Relaxed surfaces of KRh2As2 (I4/mmm)

Miller indices refer to the conventional cell with roughly a = 4.0 Å, c = 13.3 Å. A slab's termination, or an adsorbate's site, needn't be the most stable one. Unless it was free, the lattice is the bulk crystal's, which may come from another functional.

A (001) slab (8 As, 4 K and 8 Rh atoms), relaxed in RPBE:
20
Lattice="5.7614 0 0 0 5.7614 0 0 0 29.4414" pbc="T T F"
K 0 0 8.172
As 2.881 0 9.861
As 0 2.881 9.861
Rh 1.441 1.441 11.25
Rh 4.32 1.441 11.25
Rh 1.441 4.32 11.25
Rh 4.32 4.32 11.25
As 0 0 12.625
As 2.881 2.881 12.626
K 2.881 0 14.721
K 0 2.881 14.721
As 0 0 16.816
As 2.881 2.881 16.816
Rh 1.439 1.439 18.192
Rh 4.322 1.439 18.192
Rh 1.439 4.322 18.192
Rh 4.322 4.322 18.192
As 2.881 0 19.581
As 0 2.881 19.581
K 2.881 2.881 21.27

A (001) slab with C added as an adsorbate (16 As, 1 C, 8 K and 16 Rh atoms), relaxed in RPBE with the first 22 atoms held:
41
Lattice="5.7614 5.7614 0 -5.7614 5.7614 0 0 0 29.4414" pbc="T T F"
K 0 0 6.922
K 0 5.761 6.922
As 0 2.881 8.611
As -2.881 5.761 8.611
As 2.881 5.761 8.611
As 0 8.642 8.611
Rh -1.441 1.441 10
Rh 1.441 1.441 10
Rh -4.32 4.32 10
Rh -1.441 4.32 10
Rh 1.441 4.32 10
Rh 4.32 4.32 10
Rh -1.441 7.203 10
Rh 1.441 7.203 10
As 0 0 11.375
As -2.881 2.881 11.376
As 2.881 2.881 11.376
As 0 5.761 11.375
K 0 2.881 13.471
K -2.881 5.761 13.471
K 2.881 5.761 13.471
K 0 8.642 13.471
As 0.001 0.002 15.558
As -2.871 2.88 15.561
As 2.872 2.881 15.561
As 0.001 5.759 15.558
Rh -1.442 4.321 16.917
Rh 1.443 4.321 16.916
Rh -4.318 7.201 16.916
Rh -1.432 7.208 16.913
Rh 1.433 7.208 16.914
Rh 4.32 7.201 16.917
Rh -1.432 10.075 16.913
Rh 1.433 10.075 16.914
As -2.88 5.761 18.265
As 2.882 5.761 18.266
As 0.001 8.642 18.305
As 0.001 2.88 18.456
K -2.833 2.88 20.244
C 0 2.879 20.24
K 2.834 2.88 20.244

A (001) slab with C added as an adsorbate (16 As, 1 C, 8 K and 16 Rh atoms), relaxed in RPBE with the first 22 atoms held:
41
Lattice="5.7614 5.7614 0 -5.7614 5.7614 0 0 0 29.4414" pbc="T T F"
K 0 0 6.922
K 0 5.761 6.922
As 0 2.881 8.611
As -2.881 5.761 8.611
As 2.881 5.761 8.611
As 0 8.642 8.611
Rh -1.441 1.441 10
Rh 1.441 1.441 10
Rh -4.32 4.32 10
Rh -1.441 4.32 10
Rh 1.441 4.32 10
Rh 4.32 4.32 10
Rh -1.441 7.203 10
Rh 1.441 7.203 10
As 0 0 11.375
As -2.881 2.881 11.376
As 2.881 2.881 11.376
As 0 5.761 11.375
K 0 2.881 13.471
K -2.881 5.761 13.471
K 2.881 5.761 13.471
K 0 8.642 13.471
As 2.887 2.887 15.511
As 5.758 5.758 15.506
As 0.018 5.779 15.588
As 2.859 8.621 15.595
Rh 1.443 1.443 16.861
Rh -1.44 4.321 16.915
Rh 1.474 4.34 16.94
Rh 4.324 4.324 16.852
Rh -1.422 7.236 16.94
Rh 1.438 7.199 16.911
Rh 4.305 7.166 16.933
Rh 1.405 10.066 16.933
As 0.015 2.865 18.241
As -2.897 5.776 18.241
As 2.968 5.674 18.487
As -0.088 8.73 18.487
C 4.425 4.425 19.042
K -2.844 2.917 19.978
K 2.625 2.625 20.198

A (001) slab with C added as an adsorbate (16 As, 1 C, 8 K and 16 Rh atoms), relaxed in RPBE with the first 22 atoms held:
41
Lattice="5.7614 5.7614 0 -5.7614 5.7614 0 0 0 29.4414" pbc="T T F"
K 0 0 6.922
K 0 5.761 6.922
As 0 2.881 8.611
As -2.881 5.761 8.611
As 2.881 5.761 8.611
As 0 8.642 8.611
Rh -1.441 1.441 10
Rh 1.441 1.441 10
Rh -4.32 4.32 10
Rh -1.441 4.32 10
Rh 1.441 4.32 10
Rh 4.32 4.32 10
Rh -1.441 7.203 10
Rh 1.441 7.203 10
As 0 0 11.375
As -2.881 2.881 11.376
As 2.881 2.881 11.376
As 0 5.761 11.375
K 0 2.881 13.471
K -2.881 5.761 13.471
K 2.881 5.761 13.471
K 0 8.642 13.471
As 0.057 0.057 14.804
As -0.216 5.546 15.932
As 2.687 2.687 15.963
As 2.668 8.429 16.007
C 5.469 5.469 16.653
Rh 1.158 1.158 17.232
Rh -1.665 4.097 17.333
Rh 1.228 4.101 17.308
Rh -1.66 6.99 17.308
Rh 1.221 6.982 17.319
Rh 4.123 4.123 17.415
Rh 4.126 6.913 17.369
Rh 1.152 9.887 17.369
As -0.19 2.66 18.703
As -3.102 5.571 18.703
As 2.595 5.547 18.764
As -0.215 8.357 18.764
K 2.63 2.63 20.367
K 2.699 8.46 20.358

A (001) slab with CH3 added as an adsorbate (16 As, 1 C, 3 H, 8 K and 16 Rh atoms), relaxed in RPBE with the first 22 atoms held:
44
Lattice="5.7614 5.7614 0 -5.7614 5.7614 0 0 0 29.4414" pbc="T T F"
K 0 0 6.922
K 0 5.761 6.922
As 0 2.881 8.611
As -2.881 5.761 8.611
As 2.881 5.761 8.611
As 0 8.642 8.611
Rh -1.441 1.441 10
Rh 1.441 1.441 10
Rh -4.32 4.32 10
Rh -1.441 4.32 10
Rh 1.441 4.32 10
Rh 4.32 4.32 10
Rh -1.441 7.203 10
Rh 1.441 7.203 10
As 0 0 11.375
As -2.881 2.881 11.376
As 2.881 2.881 11.376
As 0 5.761 11.375
K 0 2.881 13.471
K -2.881 5.761 13.471
K 2.881 5.761 13.471
K 0 8.642 13.471
As 0.002 5.787 15.564
As -2.855 8.642 15.558
As 2.859 8.642 15.562
As 0.002 11.497 15.564
Rh -1.448 4.331 16.916
Rh 1.452 4.33 16.912
Rh -4.31 7.193 16.912
Rh 4.313 7.192 16.916
Rh -1.434 7.207 16.962
Rh 1.439 7.207 16.966
Rh -1.434 10.077 16.962
Rh 1.439 10.077 16.966
As 0.004 2.881 18.24
As -2.879 5.767 18.326
As 2.882 5.756 18.326
As 0 8.642 18.36
K -2.328 2.881 20.548
K 2.141 2.879 20.743
C -0.199 2.866 22.46
H -0.817 1.972 22.701
H -0.823 3.751 22.719
H 0.572 2.861 23.258

A (001) slab with CH3 added as an adsorbate (16 As, 1 C, 3 H, 8 K and 16 Rh atoms), relaxed in RPBE with the first 22 atoms held:
44
Lattice="5.7614 5.7614 0 -5.7614 5.7614 0 0 0 29.4414" pbc="T T F"
K 0 0 6.922
K 0 5.761 6.922
As 0 2.881 8.611
As -2.881 5.761 8.611
As 2.881 5.761 8.611
As 0 8.642 8.611
Rh -1.441 1.441 10
Rh 1.441 1.441 10
Rh -4.32 4.32 10
Rh -1.441 4.32 10
Rh 1.441 4.32 10
Rh 4.32 4.32 10
Rh -1.441 7.203 10
Rh 1.441 7.203 10
As 0 0 11.375
As -2.881 2.881 11.376
As 2.881 2.881 11.376
As 0 5.761 11.375
K 0 2.881 13.471
K -2.881 5.761 13.471
K 2.881 5.761 13.471
K 0 8.642 13.471
As -0.001 5.781 15.566
As -2.861 8.642 15.557
As 2.864 8.642 15.566
As -0.001 11.503 15.566
Rh -1.444 4.326 16.927
Rh 1.447 4.326 16.916
Rh -4.315 7.197 16.915
Rh 4.317 7.197 16.928
Rh -1.436 7.207 16.957
Rh 1.438 7.206 16.963
Rh -1.437 10.077 16.958
Rh 1.438 10.078 16.963
As 0.012 2.881 18.271
As -2.881 5.77 18.32
As 2.88 5.754 18.322
As -0.005 8.642 18.355
K -2.634 2.862 20.371
K 2.521 2.884 20.614
H -0.505 1.967 21.781
H -0.506 3.798 21.794
C 0.04 2.88 22.09
H 0.128 2.872 23.19

A (001) slab (16 As, 8 K and 16 Rh atoms), relaxed in RPBE with the first 22 atoms held:
40
Lattice="5.7614 5.7614 0 -5.7614 5.7614 0 0 0 29.4414" pbc="T T F"
K 0 0 6.922
K 0 5.761 6.922
As 0 2.881 8.611
As -2.881 5.761 8.611
As 2.881 5.761 8.611
As 0 8.642 8.611
Rh -1.441 1.441 10
Rh 1.441 1.441 10
Rh -4.32 4.32 10
Rh -1.441 4.32 10
Rh 1.441 4.32 10
Rh 4.32 4.32 10
Rh -1.441 7.203 10
Rh 1.441 7.203 10
As 0 0 11.375
As -2.881 2.881 11.376
As 2.881 2.881 11.376
As 0 5.761 11.375
K 0 2.881 13.471
K -2.881 5.761 13.471
K 2.881 5.761 13.471
K 0 8.642 13.471
As 2.871 2.88 15.569
As -0.007 5.758 15.565
As 5.754 5.763 15.565
As 2.876 8.641 15.569
Rh 1.431 1.439 16.947
Rh -1.447 4.321 16.947
Rh 1.431 4.321 16.947
Rh 4.314 4.323 16.941
Rh -1.447 7.198 16.941
Rh 1.432 7.199 16.941
Rh 4.315 7.2 16.947
Rh 1.432 10.084 16.941
As -0.008 2.88 18.339
As -2.889 5.761 18.334
As 2.872 5.76 18.334
As -0.008 8.641 18.33
K -2.874 8.641 20.007
K 2.861 8.641 20.015
